Relaxed point defects in TaCu3Te4 (P-43m)

Each is one defect in a periodic cell, named by the atoms that it adds and removes. Nearby atoms may have rearranged, and its site needn't be the most stable one. Unless it was free, the lattice is the bulk crystal's, which may come from another functional.

One Te vacancy (Cu24Ta8Te31), relaxed in r2SCAN+rVV10:
63
Lattice="11.8022 0 0 0 11.8022 0 11.8022 11.8022 11.8022" pbc="T T T"
Ta 5.84 0.036 0.036
Cu 8.801 0.003 0.003
Cu 5.867 2.956 0.015
Ta 0.036 5.84 0.036
Cu 2.956 5.867 0.015
Ta 5.901 5.901 0.026
Cu 0.003 8.801 0.003
Cu 8.887 5.818 0.057
Cu 5.818 8.887 0.057
Cu 2.441 0.347 0.347
Cu 0.347 2.441 0.347
Te 7.412 1.543 1.543
Te 10.389 4.228 1.536
Te 1.543 7.412 1.543
Te 7.441 7.441 1.527
Te 4.228 10.389 1.536
Te 4.38 4.38 1.575
Te 10.274 10.274 1.551
Cu 12.149 12.149 2.441
Cu 5.921 5.921 2.973
Cu 11.817 5.867 2.956
Cu 5.867 11.817 2.956
Te 13.339 10.389 4.228
Te 10.389 13.339 4.228
Te 7.454 4.39 4.39
Te 13.377 4.38 4.38
Te 10.299 7.419 4.36
Te 4.39 7.454 4.39
Te 7.419 10.299 4.36
Te 4.38 13.377 4.38
Cu 11.859 8.887 5.818
Ta 11.838 11.838 5.84
Cu 8.887 11.859 5.818
Ta 5.92 5.92 5.92
Cu 8.874 5.92 5.92
Ta 11.828 5.901 5.901
Cu 14.775 5.921 5.921
Cu 5.92 8.874 5.92
Ta 5.901 11.828 5.901
Cu 14.758 11.817 5.867
Cu 5.921 14.775 5.921
Cu 11.817 14.758 5.867
Te 10.295 10.295 7.341
Te 13.33 7.441 7.441
Te 16.163 10.299 7.419
Te 7.441 13.33 7.441
Te 13.346 13.346 7.412
Te 10.299 16.163 7.419
Te 7.45 7.45 7.45
Te 16.193 16.193 7.454
Cu 11.805 11.805 8.801
Cu 17.62 11.859 8.887
Cu 11.859 17.62 8.887
Cu 17.722 17.722 8.874
Te 13.353 10.274 10.274
Te 19.143 10.295 10.295
Te 10.274 13.353 10.274
Te 19.222 16.163 10.299
Te 10.295 19.143 10.295
Te 16.163 19.222 10.299
Te 16.031 13.339 10.389
Te 13.339 16.031 10.389
Ta 11.701 11.701 11.701
